Relaxed surfaces of Ni2O3 (R-3c)

Miller indices refer to the conventional cell with roughly a = 5.0 Å, c = 13.4 Å. A slab's termination, or an adsorbate's site, needn't be the most stable one. Unless it was free, the lattice is the bulk crystal's, which may come from another functional.

A (01-12) slab with O2H added as an adsorbate (HNi24O38, net moment 4 μB), relaxed in RPBE with the first 32 atoms held:
63
Lattice="4.94 5.3074 0 -4.94 5.3074 0 0 0 23.3888" pbc="T T F"
O -0.766 3.771 5.801
O -1.704 6.425 5.801
O 3.236 6.425 5.801
O -0.766 9.078 5.801
Ni -0.071 1.984 6.141
Ni -2.399 4.637 6.141
Ni 2.541 4.637 6.141
Ni -0.071 7.291 6.141
O 1.502 3.081 6.709
O -3.972 5.735 6.709
O 0.968 5.735 6.709
O 1.502 8.389 6.709
Ni -0.005 4.213 7.504
Ni -2.465 6.867 7.504
Ni 2.475 6.867 7.504
Ni -0.005 9.52 7.504
O -0.765 2.457 7.997
O -1.705 5.111 7.997
O 3.235 5.111 7.997
O -0.765 7.764 7.997
O 0.769 4.214 9.303
O -3.239 6.868 9.303
O 1.701 6.868 9.303
O 0.769 9.522 9.303
Ni 0 2.422 9.751
Ni -2.47 5.076 9.751
Ni 2.47 5.076 9.751
Ni 0 7.729 9.751
O -1.492 3.54 10.444
O -0.978 6.194 10.444
O 3.962 6.194 10.444
O -1.492 8.848 10.444
Ni -2.47 7.31 11.137
Ni 2.473 7.315 11.133
Ni -0.002 9.965 11.137
Ni 0.003 4.664 11.153
O 0.768 2.864 11.583
O -3.238 5.513 11.583
O 1.705 5.518 11.576
O 0.767 8.171 11.578
O -1.7 1.964 12.89
O -0.758 4.623 12.94
O 4.164 4.613 12.89
O -1.708 7.266 12.889
Ni -0.015 2.853 13.379
Ni -2.468 5.51 13.379
Ni 2.465 5.502 13.365
Ni -0.014 8.161 13.368
O 1.485 3.959 14.135
O 0.972 6.639 14.125
O 0.959 1.319 14.166
O -3.451 3.978 14.156
Ni 2.513 7.734 14.735
Ni -0.073 10.374 14.745
Ni -0.063 5.062 14.81
Ni -2.414 7.728 14.751
O -0.781 3.251 15.075
O -1.738 5.933 15.073
O 3.215 5.935 15.105
O -0.772 8.593 15.076
H 2.31 5.177 16.427
O 0.441 5.362 16.59
O 1.597 4.677 16.935

A (01-12) slab with N added as an adsorbate (NNi8O12, net moment 6.1 μB), relaxed in RPBE with the first 10 atoms held:
21
Lattice="4.94 0 0 0 5.3074 0 0 0 19.7808" pbc="T T F"
O 3.243 1.124 5.815
O 4.167 3.777 5.815
Ni 4.865 1.996 6.172
Ni 2.545 4.649 6.172
O 0.966 0.437 6.708
O 1.504 3.09 6.708
Ni 2.478 1.58 7.503
Ni 4.932 4.234 7.503
O 4.158 2.5 8.042
O 3.252 5.153 8.042
O 1.674 1.576 9.232
O 0.757 4.248 9.269
Ni 0.007 2.5 9.774
Ni 2.454 5.123 9.765
O 3.958 0.959 10.537
O 3.439 3.589 10.558
Ni 2.408 2.04 11.111
Ni 0.047 4.713 11.241
O 1.731 0.261 11.452
O 0.783 2.878 11.452
N 4.528 4.903 12.914

A (01-12) slab with N added as an adsorbate (NNi8O12, net moment 4.8 μB), relaxed in RPBE with the first 10 atoms held:
21
Lattice="4.94 0 0 0 5.3074 0 0 0 19.7808" pbc="T T F"
O 3.243 1.124 5.815
O 4.167 3.777 5.815
Ni 4.865 1.996 6.172
Ni 2.545 4.649 6.172
O 0.966 0.437 6.708
O 1.504 3.09 6.708
Ni 2.478 1.58 7.503
Ni 4.932 4.234 7.503
O 4.158 2.5 8.042
O 3.252 5.153 8.042
O 1.727 1.615 9.327
O 0.816 4.175 9.278
Ni 0.074 2.471 9.787
Ni 2.527 5.116 9.779
O 4.103 1.043 10.616
O 3.606 3.584 10.602
Ni 0.117 4.792 11.013
Ni 2.451 2.012 11.277
O 1.768 0.196 11.477
N 2.116 2.512 12.899
O 1.903 1.977 13.92
